Relaxed point defects in Li6Ga5N7 (R3m)

Each is one defect in a periodic cell, named by the atoms that it adds and removes. Nearby atoms may have rearranged, and its site needn't be the most stable one. Unless it was free, the lattice is the bulk crystal's, which may come from another functional.

N in place of one Li atom (Ga35Li41N50, charge -4), loosely relaxed in r2SCAN:
126
Lattice="-6.5395 -5.6634 0 1.6349 -8.495 0 -3.2697 -1.8878 19.0905" pbc="T T T"
N -4.906 -14.154 0.024
N -3.268 -11.324 0.015
N -4.905 -8.495 0.019
N -1.635 -8.5 0.026
N -3.268 -5.665 0.02
N 0.008 -5.661 0.019
N -1.624 -2.837 0.024
Ga -4.901 -10.378 0.67
Ga -1.63 -10.389 0.667
Ga -3.271 -7.551 0.669
Ga -0.003 -7.548 0.671
Ga -4.907 -4.715 0.666
Ga -1.634 -4.722 0.67
Ga 0.001 -1.884 0.674
Li -3.268 -11.326 2.226
Li -4.904 -8.494 2.232
Li -1.632 -8.502 2.218
Li -6.54 -5.662 2.229
Li -3.275 -5.662 2.216
Li 0.007 -5.658 2.222
Li -1.63 -2.834 2.23
N -4.901 -10.379 2.576
N -1.63 -10.388 2.574
N -6.538 -7.551 2.584
N -3.264 -7.551 2.581
N -0.002 -7.547 2.582
N -4.907 -4.719 2.573
N -1.634 -4.725 2.582
Li -1.636 -6.607 3.237
Li -4.908 -12.265 3.266
Li -3.264 -9.438 3.265
Li -0.003 -9.433 3.277
Li -4.898 -6.606 3.276
Li -3.272 -3.781 3.265
Li -0.004 -3.781 3.279
Li -4.897 -10.392 4.531
Li -1.648 -10.382 4.529
Li -6.538 -7.55 4.541
Li -4.896 -4.708 4.527
Li -3.232 -7.541 4.551
Li -0.026 -7.52 4.55
Li -1.646 -4.757 4.551
N -4.912 -12.22 5.436
N -3.226 -9.456 5.438
N -6.543 -9.442 5.444
N -0.006 -9.435 5.442
N -4.903 -6.605 5.439
N -3.313 -3.804 5.436
N -1.637 -6.606 5.535
Ga -4.879 -8.502 6.238
Ga -6.548 -5.63 6.235
Ga -1.666 -2.847 6.237
Ga -6.531 -11.292 6.336
Ga -3.276 -11.325 6.312
Ga -1.619 -8.52 6.335
Ga -3.31 -5.664 6.335
N -4.749 -8.574 8.059
N -6.543 -5.492 8.056
N -1.796 -2.914 8.059
N -6.549 -11.275 8.232
N -3.277 -11.326 8.219
N -1.59 -8.514 8.232
N -3.313 -5.69 8.231
Ga -1.638 -6.608 8.829
Ga -4.906 -12.296 8.871
Ga -3.287 -9.428 8.872
Ga -3.258 -3.766 8.87
Ga -6.545 -9.319 8.97
Ga -5.006 -6.676 8.972
Ga -1.528 -1.006 8.963
N -6.541 -7.554 9.556
Li -6.53 -11.387 10.378
Li -3.274 -11.33 10.373
Li -1.694 -8.479 10.378
Li -3.225 -5.619 10.377
N -1.637 -6.61 10.738
N -4.872 -12.35 10.794
N -3.354 -9.432 10.794
Li -7.839 -8.294 10.775
Li -5.266 -8.297 10.783
Li -6.535 -6.062 10.775
N -3.221 -3.707 10.793
N -6.77 -14.975 11.027
N -6.542 -9.703 11.024
N -4.679 -6.476 11.021
Li -6.555 -13.194 11.34
Li -3.24 -7.551 11.337
Li -1.646 -4.75 11.344
Li -4.9 -10.44 11.358
Li -1.689 -10.361 11.365
Li -4.855 -4.686 11.373
Li -4.923 -12.302 12.725
Li -3.292 -9.411 12.725
Li -1.633 -6.614 12.683
Li -3.231 -3.77 12.726
Li -6.541 -9.331 12.782
Li -8.083 -6.667 12.785
Li -4.993 -6.66 12.782
N -6.526 -13.195 13.955
N -8.195 -10.381 13.954
N -4.883 -10.374 13.96
N -1.635 -10.401 13.961
N -3.259 -7.57 13.956
N -4.917 -4.708 13.956
N -6.538 -7.552 14.055
Ga -6.535 -11.309 14.598
Ga -3.264 -11.329 14.631
Ga -8.18 -8.504 14.649
Ga -1.614 -8.503 14.598
Ga -6.534 -5.654 14.647
Ga -3.277 -5.676 14.599
Ga -4.886 -8.502 14.65
N -6.539 -11.319 16.566
N -3.266 -11.33 16.588
N -8.186 -8.494 16.597
N -4.89 -8.503 16.598
N -1.619 -8.489 16.567
N -6.532 -5.663 16.595
N -3.268 -5.666 16.568
Ga -6.532 -13.204 17.168
Ga -8.177 -10.381 17.17
Ga -4.905 -10.387 17.18
Ga -1.643 -10.37 17.178
Ga -6.539 -7.557 17.17
Ga -3.261 -7.55 17.17
Ga -4.9 -4.719 17.179

N in place of one Li atom (Ga35Li41N50, charge -1, atomic moments summing to 0.8 μB), loosely relaxed in r2SCAN:
126
Lattice="-6.5395 -5.6634 0 1.6349 -8.495 0 -3.2697 -1.8878 19.0905" pbc="T T T"
N -3.289 -11.328 0.023
N -4.913 -8.5 0.027
N -1.653 -8.51 0.033
N 1.622 -8.503 0.021
N -3.286 -5.672 0.016
N -0.006 -5.678 0.023
N -1.648 -2.839 0.035
Ga -1.649 -4.732 0.65
Ga -4.922 -10.387 0.66
Ga -1.655 -10.394 0.664
Ga -3.286 -7.554 0.66
Ga -0.017 -7.563 0.656
Ga -4.922 -4.723 0.653
Ga -0.014 -1.894 0.659
Li -3.29 -11.335 2.207
Li -4.92 -8.504 2.204
Li -1.656 -8.509 2.2
Li -6.558 -5.673 2.199
Li -3.29 -5.669 2.198
Li -0.016 -5.675 2.195
Li -1.65 -2.842 2.195
N -4.924 -10.393 2.586
N -1.655 -10.396 2.588
N -6.556 -7.559 2.588
N -3.289 -7.558 2.588
N -0.021 -7.563 2.583
N -4.923 -4.727 2.582
N -1.651 -4.731 2.577
Li -4.928 -12.288 3.205
Li -0.024 -9.45 3.211
Li -3.292 -9.449 3.219
Li -4.925 -6.613 3.208
Li -1.658 -6.615 3.194
Li -3.285 -3.785 3.207
Li -0.016 -3.788 3.206
Li -4.924 -10.427 4.507
Li -1.667 -10.398 4.514
Li -6.571 -7.566 4.511
Li -3.286 -7.551 4.514
Li -0.049 -7.557 4.505
Li -4.92 -4.714 4.514
Li -1.635 -4.732 4.502
N -4.926 -12.275 5.541
N -6.574 -9.467 5.536
N -3.296 -9.468 5.534
N -0.041 -9.449 5.538
N -1.658 -6.623 5.541
N -3.297 -3.782 5.538
N -4.925 -6.617 5.574
Ga -6.567 -11.355 6.316
Ga -3.294 -11.342 6.328
Ga -4.935 -8.542 6.267
Ga -1.685 -8.508 6.308
Ga -6.596 -5.658 6.273
Ga -3.265 -5.648 6.289
Ga -1.668 -2.843 6.295
N -6.562 -11.383 8.226
N -4.952 -8.534 8.173
N -1.711 -8.51 8.218
N -6.59 -5.675 8.181
N -3.268 -5.64 8.207
N -1.666 -2.838 8.201
N -3.298 -11.339 8.251
Ga -4.917 -6.621 8.602
Ga -4.907 -12.31 8.924
Ga -6.59 -9.486 8.865
Ga -3.339 -9.454 8.929
Ga -0.066 -9.451 8.868
Ga -1.658 -6.646 8.896
Ga -3.274 -3.729 8.934
Li -6.574 -11.395 10.437
Li -5.036 -8.436 10.449
Li -6.565 -5.783 10.441
Li -3.161 -5.575 10.378
Li -1.73 -8.495 10.478
N -4.763 -6.508 10.475
Li -1.536 -2.772 10.544
Li -3.274 -11.336 10.564
N -6.639 -15.062 10.736
N -6.559 -9.538 10.731
N -4.917 -12.335 10.841
N -3.356 -9.431 10.849
N -1.678 -6.624 10.842
N -3.251 -3.754 10.868
Li -6.591 -13.259 11.486
Li -4.983 -10.42 11.461
Li -3.405 -7.523 11.484
Li -4.941 -4.845 11.473
Li -1.579 -10.329 11.578
N -5.445 -6.906 11.591
Li -1.551 -4.688 11.592
Li -6.197 -8.665 12.386
Li -7.343 -6.701 12.393
Li -4.901 -12.311 12.805
Li -3.325 -9.442 12.806
Li -1.682 -6.63 12.808
Li -3.305 -3.791 12.817
Li -4.925 -6.604 13.267
N -6.532 -13.188 13.875
N -8.214 -10.388 13.889
N -4.887 -10.381 13.887
N -1.665 -10.41 13.892
N -3.262 -7.555 13.944
N -4.909 -4.717 13.966
N -6.54 -7.547 14.09
Ga -6.549 -11.267 14.564
Ga -3.266 -11.332 14.643
Ga -8.18 -8.494 14.595
Ga -1.591 -8.533 14.575
Ga -4.903 -8.554 14.685
Ga -3.232 -5.652 14.675
Ga -6.597 -5.631 14.688
N -6.546 -11.313 16.539
N -1.626 -8.508 16.543
N -3.28 -11.335 16.582
N -8.194 -8.508 16.563
N -4.898 -8.514 16.604
N -3.274 -5.672 16.597
N -6.56 -5.646 16.609
Ga -6.566 -13.195 17.175
Ga -8.18 -10.379 17.179
Ga -4.916 -10.396 17.191
Ga -1.642 -10.388 17.17
Ga -6.558 -7.556 17.159
Ga -3.261 -7.566 17.175
Ga -4.914 -4.721 17.192

N in place of one Li atom (Ga35Li41N50, charge -3, atomic moments summing to 0.8 μB), loosely relaxed in r2SCAN:
126
Lattice="-6.5395 -5.6634 0 1.6349 -8.495 0 -3.2697 -1.8878 19.0905" pbc="T T T"
N -4.906 -14.156 0.017
N -3.269 -11.324 0.011
N -4.904 -8.496 0.012
N -1.634 -8.5 0.017
N -3.269 -5.664 0.014
N 0.007 -5.662 0.013
N -1.628 -2.834 0.017
Ga -4.902 -10.379 0.665
Ga -1.633 -10.387 0.663
Ga -3.271 -7.551 0.662
Ga -0.002 -7.548 0.664
Ga -4.907 -4.715 0.661
Ga -1.635 -4.72 0.662
Ga 0.001 -1.885 0.667
Li -3.27 -11.325 2.218
Li -4.905 -8.493 2.223
Li -1.634 -8.502 2.209
Li -6.541 -5.662 2.22
Li -3.276 -5.661 2.207
Li 0.005 -5.658 2.213
Li -1.632 -2.832 2.22
N -4.902 -10.379 2.574
N -1.633 -10.386 2.573
N -3.267 -7.55 2.576
N -6.539 -7.55 2.579
N -0.004 -7.547 2.577
N -4.907 -4.718 2.57
N -1.636 -4.724 2.576
Li -4.908 -12.266 3.245
Li -3.268 -9.436 3.245
Li -1.638 -6.607 3.213
Li -3.27 -3.778 3.243
Li -0.005 -9.433 3.254
Li -4.899 -6.605 3.252
Li -0.004 -3.781 3.255
Li -4.9 -10.395 4.527
Li -1.655 -10.377 4.526
Li -6.539 -7.55 4.529
Li -3.239 -7.539 4.542
Li -0.028 -7.522 4.539
Li -1.644 -4.755 4.541
Li -4.892 -4.705 4.522
N -4.912 -12.225 5.464
N -6.543 -9.443 5.465
N -3.242 -9.448 5.479
N -0.009 -9.434 5.464
N -4.901 -6.603 5.463
N -3.309 -3.796 5.467
N -1.638 -6.605 5.551
Ga -6.546 -5.63 6.243
Ga -1.662 -2.847 6.246
Ga -6.535 -11.298 6.339
Ga -3.278 -11.323 6.321
Ga -4.895 -8.497 6.259
Ga -1.627 -8.512 6.336
Ga -3.303 -5.66 6.339
N -4.814 -8.543 8.101
N -6.541 -5.519 8.073
N -1.754 -2.903 8.079
N -6.542 -11.296 8.24
N -3.276 -11.316 8.233
N -1.619 -8.513 8.237
N -3.302 -5.673 8.24
Ga -1.638 -6.61 8.849
Ga -4.899 -12.307 8.883
Ga -3.318 -9.417 8.89
Ga -3.242 -3.75 8.883
Ga -1.547 -0.994 8.946
Ga -6.552 -9.348 8.992
Ga -4.992 -6.643 8.986
N -6.552 -7.54 9.602
Li -6.527 -11.402 10.392
Li -3.268 -11.329 10.387
Li -1.692 -8.483 10.38
Li -3.215 -5.614 10.388
Li -7.897 -8.345 10.748
N -4.868 -12.35 10.809
N -3.343 -9.431 10.812
Li -5.212 -8.326 10.764
N -1.634 -6.622 10.763
Li -6.522 -5.975 10.751
N -3.214 -3.712 10.809
N -6.733 -14.994 10.974
N -6.536 -9.698 10.997
N -4.688 -6.479 10.995
Li -6.554 -13.202 11.372
Li -4.896 -10.444 11.386
Li -1.681 -10.36 11.386
Li -3.24 -7.547 11.366
Li -1.637 -4.762 11.382
Li -4.845 -4.684 11.405
Li -4.916 -12.299 12.746
Li -3.293 -9.416 12.746
Li -1.636 -6.616 12.715
Li -3.229 -3.768 12.747
Li -6.531 -9.323 12.778
Li -8.056 -6.684 12.773
Li -5.004 -6.67 12.78
N -6.527 -13.2 13.932
N -8.195 -10.382 13.935
N -4.887 -10.378 13.94
N -1.634 -10.397 13.937
N -3.259 -7.569 13.935
N -4.915 -4.708 13.939
N -6.536 -7.553 14.029
Ga -6.537 -11.311 14.594
Ga -3.264 -11.329 14.622
Ga -8.179 -8.505 14.642
Ga -4.885 -8.505 14.643
Ga -1.614 -8.504 14.595
Ga -6.534 -5.653 14.641
Ga -3.28 -5.676 14.596
N -6.536 -11.323 16.559
N -3.264 -11.329 16.576
N -8.183 -8.499 16.587
N -4.893 -8.503 16.587
N -1.623 -8.494 16.56
N -6.533 -5.66 16.586
N -3.268 -5.668 16.562
Ga -6.536 -13.208 17.167
Ga -8.175 -10.386 17.167
Ga -4.903 -10.388 17.174
Ga -1.639 -10.375 17.174
Ga -6.539 -7.554 17.166
Ga -3.263 -7.551 17.167
Ga -4.899 -4.719 17.173

N in place of one Ga atom (Ga34Li42N50, charge -2, atomic moments summing to 1.5 μB), loosely relaxed in r2SCAN:
126
Lattice="-6.5395 -5.6634 0 1.6349 -8.495 0 -3.2697 -1.8878 19.0905" pbc="T T T"
Ga -3.226 -7.528 0.646
Ga 0.055 -7.512 0.64
Ga -4.854 -4.691 0.601
Ga 0.034 -1.865 0.647
Ga -1.59 -10.366 0.654
Ga -4.86 -10.33 0.66
Ga -1.577 -4.704 0.664
Li -3.229 -11.312 2.167
Li -1.584 -8.466 2.203
Li -6.455 -5.617 2.178
Li -3.232 -5.633 2.167
Li -4.851 -8.392 2.259
Li 0.113 -5.664 2.267
Li -1.643 -2.841 2.272
N -6.499 -7.526 2.54
N 0.065 -7.519 2.536
N -4.844 -4.686 2.462
N -1.604 -10.359 2.576
N -4.845 -10.322 2.569
N -3.206 -7.514 2.556
N -1.582 -4.719 2.582
Li 0.081 -9.388 3.1
Li -3.228 -9.422 3.2
Li -1.595 -6.596 3.201
Li 0.028 -3.741 3.179
Li -4.654 -12.305 3.422
Li -4.824 -6.368 3.418
Li -3.376 -3.847 3.381
Li -4.906 -10.311 4.541
Li -3.242 -7.576 4.502
Li -6.322 -7.534 4.5
Li 0.14 -7.356 4.499
Li -1.595 -4.728 4.542
Li -1.628 -10.382 4.554
N 0.377 -9.219 4.993
N -4.931 -12.061 5.511
N -4.76 -6.745 5.513
N -6.581 -9.394 5.608
N -3.274 -9.439 5.584
N -1.59 -6.608 5.588
N -3.242 -3.796 5.592
N -0.324 -9.606 5.99
Ga -3.359 -5.676 6.241
Li -6.293 -5.512 6.242
Ga -3.307 -11.382 6.254
Ga -6.489 -11.325 6.342
Ga -4.909 -8.469 6.338
Ga -1.847 -8.381 6.423
Ga -1.67 -3.044 6.45
N -3.28 -11.333 8.241
N -3.293 -5.661 8.234
N -6.556 -11.32 8.283
N -4.922 -8.507 8.282
N -1.686 -8.469 8.321
N -6.545 -5.66 8.295
N -1.649 -2.862 8.34
Ga -4.91 -12.316 8.869
Ga -6.533 -9.45 8.924
Ga -3.299 -9.467 8.904
Ga 0.031 -9.407 8.854
Ga -4.948 -6.586 8.868
Ga -1.663 -6.574 8.902
Ga -3.31 -3.796 8.902
Li -6.535 -11.332 10.439
Li -3.293 -11.336 10.448
Li -4.905 -8.481 10.442
Li -1.644 -8.493 10.411
Li -6.547 -5.664 10.421
Li -1.652 -2.825 10.416
Li -3.293 -5.671 10.451
N -4.914 -12.265 10.843
N -3.28 -9.446 10.845
N -8.192 -6.607 10.83
N -4.907 -6.611 10.843
N -1.645 -6.596 10.842
N -3.289 -3.781 10.843
N -6.543 -9.436 10.856
Li -6.543 -13.218 11.42
Li -4.91 -10.38 11.45
Li -1.639 -10.381 11.422
Li -3.267 -7.554 11.442
Li -6.549 -7.542 11.424
Li -4.921 -4.726 11.439
Li -1.638 -4.71 11.439
Li -4.907 -12.271 12.76
Li -6.532 -9.423 12.767
Li -3.26 -9.44 12.763
Li -8.173 -6.599 12.752
Li -4.902 -6.608 12.76
Li -1.624 -6.598 12.76
Li -3.274 -3.769 12.76
N -6.524 -13.203 13.842
N -8.159 -10.37 13.839
N -4.887 -10.371 13.84
N -1.622 -10.372 13.843
N -6.522 -7.54 13.844
N -3.251 -7.54 13.841
N -4.889 -4.71 13.841
Ga -6.518 -11.314 14.576
Ga -3.252 -11.321 14.58
Ga -8.155 -8.483 14.575
Ga -4.879 -8.486 14.579
Ga -1.613 -8.484 14.579
Ga -6.519 -5.655 14.578
Ga -3.249 -5.653 14.578
N -6.512 -11.305 16.503
N -3.241 -11.315 16.508
N -8.137 -8.47 16.502
N -4.863 -8.489 16.507
N -1.605 -8.472 16.508
N -6.504 -5.65 16.506
N -3.234 -5.642 16.509
Ga -6.505 -13.19 17.137
Ga -8.143 -10.35 17.142
Ga -1.606 -10.364 17.133
Ga -6.495 -7.535 17.139
Ga -3.24 -7.525 17.146
Ga -4.875 -4.705 17.149
Ga -4.876 -10.372 17.151
N -6.499 -13.17 19.049
N -9.773 -7.532 19.041
N -4.855 -10.365 19.07
N -8.132 -10.349 19.058
N -6.474 -7.538 19.05
N -3.215 -7.513 19.064
N -4.865 -4.707 19.07

N in place of one Ga atom (Ga34Li42N50, charge -4), loosely relaxed in r2SCAN:
126
Lattice="-6.5395 -5.6634 0 1.6349 -8.495 0 -3.2697 -1.8878 19.0905" pbc="T T T"
Ga 0.06 -7.501 0.629
Ga -4.854 -4.694 0.609
Ga 0.046 -1.872 0.637
Ga -1.584 -10.358 0.653
Ga -4.857 -10.322 0.665
Ga -3.213 -7.522 0.663
Ga -1.572 -4.687 0.684
Li -3.234 -11.309 2.16
Li -1.572 -8.464 2.241
Li -6.455 -5.622 2.18
Li -3.224 -5.621 2.204
Li -4.831 -8.389 2.286
Li 0.115 -5.653 2.281
Li -1.642 -2.828 2.328
N -1.614 -10.361 2.546
N -6.482 -7.53 2.504
N 0.073 -7.501 2.499
N -4.845 -4.683 2.466
N -4.84 -10.317 2.572
N -3.19 -7.507 2.57
N -1.574 -4.709 2.599
Li 0.093 -9.382 3.086
Li -1.571 -6.591 3.243
Li 0.038 -3.726 3.2
Li -3.209 -9.444 3.253
Li -4.672 -12.318 3.425
Li -4.838 -6.369 3.442
Li -3.413 -3.809 3.426
Li -3.225 -7.581 4.54
Li -6.416 -7.501 4.509
Li 0.141 -7.469 4.51
Li -4.916 -10.322 4.558
Li -1.447 -10.281 4.571
Li -1.609 -4.685 4.58
N 0.251 -9.301 4.886
N -4.934 -12.081 5.52
N -4.774 -6.737 5.525
N -6.583 -9.41 5.639
N -3.281 -9.436 5.585
N -1.61 -6.605 5.614
N -3.238 -3.802 5.609
Ga -3.295 -11.382 6.223
N -0.268 -9.572 6.175
Ga -3.368 -5.678 6.244
Li -6.443 -5.599 6.202
Ga -6.5 -11.338 6.325
Ga -4.916 -8.467 6.316
Ga -1.759 -8.436 6.425
Ga -1.674 -2.938 6.453
N -3.271 -11.328 8.244
N -6.553 -11.331 8.291
N -4.929 -8.518 8.286
N -6.525 -5.656 8.316
N -3.295 -5.665 8.254
N -1.719 -8.456 8.364
N -1.652 -2.903 8.384
Ga -4.899 -12.317 8.847
Ga 0.024 -9.417 8.781
Ga -6.539 -9.46 8.92
Ga -3.302 -9.464 8.9
Ga -4.947 -6.597 8.853
Ga -1.665 -6.578 8.899
Ga -3.308 -3.801 8.901
Li -6.533 -11.337 10.436
Li -4.907 -8.49 10.443
Li -1.643 -8.498 10.394
Li -6.552 -5.671 10.394
Li -1.653 -2.827 10.4
Li -3.292 -11.339 10.453
Li -3.292 -5.674 10.455
N -4.912 -12.267 10.841
N -8.191 -6.61 10.817
N -4.903 -6.621 10.843
N -3.285 -9.453 10.855
N -6.539 -9.444 10.865
N -1.643 -6.592 10.853
N -3.297 -3.788 10.855
Li -6.541 -13.227 11.407
Li -1.635 -10.381 11.418
Li -3.263 -7.559 11.445
Li -6.554 -7.543 11.412
Li -4.928 -4.735 11.438
Li -1.638 -4.709 11.444
Li -4.911 -10.385 11.455
Li -8.169 -6.6 12.738
Li -4.909 -12.276 12.752
Li -6.529 -9.42 12.765
Li -3.258 -9.443 12.761
Li -4.906 -6.614 12.753
Li -1.614 -6.602 12.756
Li -3.278 -3.77 12.757
N -6.523 -13.203 13.826
N -8.159 -10.37 13.821
N -4.89 -10.368 13.824
N -1.623 -10.374 13.827
N -6.525 -7.539 13.827
N -3.255 -7.539 13.818
N -4.894 -4.71 13.825
Ga -6.517 -11.312 14.56
Ga -3.257 -11.32 14.562
Ga -8.154 -8.483 14.559
Ga -4.881 -8.483 14.564
Ga -1.616 -8.483 14.558
Ga -6.521 -5.656 14.564
Ga -3.25 -5.652 14.559
N -6.502 -11.304 16.487
N -3.244 -11.307 16.49
N -8.14 -8.476 16.488
N -4.862 -8.467 16.495
N -1.605 -8.472 16.486
N -6.511 -5.647 16.497
N -3.238 -5.633 16.491
Ga -6.514 -13.187 17.14
Ga -8.135 -10.358 17.136
Ga -4.874 -10.355 17.143
Ga -1.605 -10.36 17.125
Ga -6.503 -7.534 17.143
Ga -3.229 -7.516 17.144
Ga -4.879 -4.697 17.141
N -6.499 -13.172 19.046
N -8.111 -10.347 19.045
N -9.766 -7.533 19.025
N -4.852 -10.355 19.054
N -6.467 -7.528 19.055
N -3.213 -7.494 19.055
N -4.864 -4.704 19.052

N in place of one Ga atom (Ga34Li42N50, charge -6), loosely relaxed in r2SCAN:
126
Lattice="-6.5395 -5.6634 0 1.6349 -8.495 0 -3.2697 -1.8878 19.0905" pbc="T T T"
N -3.287 -11.31 0.012
N -4.926 -8.481 0.011
N -1.664 -8.492 0.011
N 1.62 -8.48 0.017
N -3.289 -5.632 0.017
N -0.015 -5.646 0.018
N -1.65 -2.815 0.02
Ga -4.913 -10.365 0.684
Ga -1.656 -10.381 0.688
Ga -3.295 -7.524 0.657
Ga -0.029 -7.543 0.658
Ga -4.931 -4.692 0.686
Ga -1.648 -4.699 0.676
Ga -0.017 -1.873 0.681
Li -1.667 -8.49 2.222
Li -6.573 -5.652 2.247
Li -0.007 -5.65 2.228
Li -3.293 -5.632 2.225
Li -3.292 -11.31 2.271
Li -4.92 -8.47 2.25
Li -1.637 -2.828 2.263
N -4.907 -10.372 2.601
N -1.658 -10.383 2.611
N -0.041 -7.553 2.56
N -6.555 -7.54 2.603
N -3.292 -7.507 2.559
N -4.928 -4.693 2.611
N -1.641 -4.706 2.601
Li -1.647 -6.586 3.245
Li -4.972 -12.282 3.295
Li -0.051 -9.459 3.311
Li -3.287 -9.369 3.296
Li -4.939 -6.546 3.31
Li -3.274 -3.775 3.31
Li 0.047 -3.797 3.342
Li -0.095 -7.594 4.523
Li -3.286 -7.442 4.513
Li -6.541 -7.552 4.578
Li -1.611 -4.725 4.593
Li -4.693 -10.496 4.701
Li -1.795 -10.428 4.681
Li -4.953 -4.546 4.682
N -3.266 -9.195 5.35
N -5.091 -12.391 5.364
N -6.491 -9.453 5.494
N -0.048 -9.459 5.494
N -4.963 -6.576 5.494
N -1.632 -6.583 5.473
N -3.228 -3.809 5.598
Ga -6.499 -11.368 6.25
Ga -4.844 -8.501 6.275
Ga -1.699 -8.483 6.268
Ga -3.275 -5.69 6.302
Ga -6.592 -5.627 6.26
Ga -1.602 -2.834 6.32
Ga -2.99 -11.434 7.042
N -3.271 -6.076 8.086
N -1.329 -2.692 8.126
N -6.548 -11.357 8.182
N -4.846 -8.594 8.21
N -1.534 -8.51 8.2
N -6.492 -5.637 8.2
Ga -4.743 -12.218 8.799
Ga -3.161 -9.57 8.808
Ga -6.514 -9.47 8.786
Ga -4.904 -6.68 8.773
Ga -1.624 -6.631 8.791
Ga -1.565 -0.952 8.795
N -4.222 -3.219 8.946
N -3.366 -3.873 9.746
Li -3.275 -5.628 10.166
Li -1.787 -2.921 10.157
Li -6.543 -11.341 10.323
Li -4.876 -8.529 10.315
Li -1.63 -8.49 10.339
Li -6.536 -5.628 10.33
Li -3.291 -11.281 10.635
N -4.926 -6.621 10.743
N -4.915 -12.265 10.812
N -6.572 -9.457 10.752
N -3.263 -9.401 10.817
N -8.18 -6.599 10.758
N -1.644 -6.589 10.763
Li -6.59 -7.587 11.194
N -3.355 -3.678 11.188
Li -3.28 -7.499 11.318
Li -6.552 -13.204 11.36
Li -4.966 -10.358 11.404
Li -4.908 -4.775 11.421
Li -1.677 -4.705 11.417
Li -1.589 -10.29 11.534
Li -4.907 -12.268 12.741
Li -6.593 -9.38 12.707
Li -3.307 -9.39 12.74
Li -4.958 -6.664 12.694
Li -8.08 -6.596 12.715
Li -1.661 -6.606 12.71
Li -3.298 -3.762 12.922
N -6.557 -13.197 13.825
N -4.936 -10.357 13.821
N -3.296 -7.537 13.833
N -8.195 -10.367 13.859
N -1.651 -10.345 13.869
N -6.559 -7.53 13.85
N -4.941 -4.711 13.883
Ga -6.563 -11.307 14.565
Ga -3.303 -11.295 14.587
Ga -8.185 -8.468 14.592
Ga -4.927 -8.481 14.582
Ga -1.643 -8.475 14.575
Ga -3.296 -5.67 14.581
Ga -6.555 -5.641 14.593
N -6.568 -11.3 16.527
N -3.3 -11.295 16.542
N -8.2 -8.466 16.545
N -4.935 -8.468 16.539
N -1.663 -8.461 16.537
N -6.569 -5.634 16.545
N -3.299 -5.639 16.538
Ga -6.57 -13.184 17.157
Ga -8.205 -10.358 17.155
Ga -4.94 -10.359 17.159
Ga -1.663 -10.351 17.16
Ga -6.569 -7.518 17.165
Ga -3.299 -7.523 17.163
Ga -4.932 -4.69 17.161

N in place of one Ga atom (Ga34Li42N50, charge +1, atomic moments summing to 0.8 μB), loosely relaxed in r2SCAN:
126
Lattice="-6.5395 -5.6634 0 1.6349 -8.495 0 -3.2697 -1.8878 19.0905" pbc="T T T"
N -4.894 -8.501 0
N -1.625 -8.5 0
N -6.53 -5.669 0
N -3.26 -5.668 0.001
N 0.012 -5.666 -0.001
Ga -4.892 -10.387 0.651
Ga -1.622 -10.387 0.651
Ga -3.261 -7.556 0.653
Ga 0.011 -7.553 0.65
Ga -4.895 -4.725 0.65
Ga -1.626 -4.722 0.653
Ga 0.009 -1.894 0.652
Li -3.25 -11.334 2.193
Li -4.895 -8.501 2.202
Li -1.615 -8.498 2.198
Li -6.525 -5.674 2.197
Li -3.258 -5.672 2.202
Li 0.013 -5.663 2.199
Li -1.616 -2.839 2.205
N -4.88 -10.394 2.583
N -1.616 -10.392 2.582
N -6.523 -7.563 2.579
N -3.252 -7.562 2.585
N 0.021 -7.557 2.579
N -4.887 -4.729 2.582
N -1.619 -4.728 2.583
Li -4.879 -12.282 3.197
Li -3.244 -9.453 3.199
Li 0.022 -9.451 3.229
Li -4.889 -6.621 3.235
Li -1.61 -6.618 3.228
Li -3.248 -3.787 3.217
Li 0.032 -3.798 3.248
Li -1.601 -10.401 4.545
Li -6.515 -7.572 4.534
Li -3.241 -7.554 4.542
Li 0.024 -7.573 4.531
Li -4.868 -4.73 4.545
Li -1.608 -4.735 4.546
Li -4.827 -10.421 4.558
N -6.493 -9.475 5.564
N 0.033 -9.441 5.562
N -4.886 -6.643 5.568
N -1.582 -6.63 5.569
N -3.224 -3.799 5.618
N -4.818 -12.275 5.663
N -3.221 -9.496 5.665
Ga -6.499 -11.34 6.321
Ga -4.881 -8.523 6.336
Ga -1.592 -8.506 6.331
Ga -6.509 -5.689 6.326
Ga -3.164 -11.379 6.405
Ga -3.238 -5.692 6.355
Ga -1.587 -2.847 6.353
N -3.275 -5.935 8.196
N -1.388 -2.717 8.197
N -6.505 -11.354 8.259
N -4.872 -8.571 8.272
N -1.58 -8.521 8.268
N -6.506 -5.641 8.264
N -3.144 -11.381 8.475
Ga -4.958 -12.332 8.939
Ga -6.517 -9.463 8.878
Ga -3.224 -9.325 8.94
Ga -4.91 -6.653 8.862
Ga -1.624 -6.614 8.859
Ga -1.596 -0.952 8.868
N -3.665 -3.534 9.129
Li -3.282 -5.546 10.141
Li -1.728 -2.886 10.166
Li -6.566 -11.308 10.434
Li -1.622 -8.442 10.449
N -3.555 -3.601 10.398
Li -3.521 -11.168 10.47
Li -4.952 -8.48 10.471
Li -6.578 -5.688 10.456
N -6.616 -9.429 10.837
N -8.227 -6.641 10.826
N -4.916 -6.556 10.813
N -1.673 -6.541 10.814
N -4.956 -12.272 10.87
N -3.296 -9.371 10.869
Li -6.622 -7.57 11.41
Li -3.292 -7.437 11.401
Li -6.58 -13.201 11.499
Li -1.683 -10.276 11.501
Li -5.004 -4.735 11.49
Li -1.615 -4.736 11.5
Li -5.011 -10.331 11.592
Li -4.953 -12.262 12.823
Li -6.606 -9.37 12.813
Li -3.311 -9.346 12.808
Li -8.17 -6.607 12.793
Li -4.943 -6.64 12.773
Li -1.682 -6.612 12.791
Li -3.32 -3.744 12.944
N -6.564 -13.201 13.833
N -8.222 -10.355 13.807
N -4.94 -10.359 13.833
N -1.661 -10.378 13.812
N -4.92 -4.694 13.809
N -6.562 -7.535 13.852
N -3.294 -7.537 13.854
Ga -6.569 -11.31 14.589
Ga -3.31 -11.296 14.603
Ga -8.188 -8.471 14.614
Ga -4.927 -8.48 14.613
Ga -1.647 -8.483 14.597
Ga -6.554 -5.651 14.595
Ga -3.296 -5.668 14.603
N -6.551 -11.319 16.515
N -3.279 -11.319 16.523
N -8.181 -8.489 16.531
N -4.91 -8.49 16.534
N -1.638 -8.495 16.521
N -6.541 -5.656 16.52
N -3.276 -5.657 16.524
Ga -6.545 -13.208 17.155
Ga -8.183 -10.377 17.163
Ga -4.917 -10.376 17.163
Ga -1.644 -10.376 17.164
Ga -6.544 -7.542 17.164
Ga -3.273 -7.545 17.162
Ga -4.911 -4.711 17.16
N -6.527 -13.22 19.085
N -4.894 -4.725 19.087
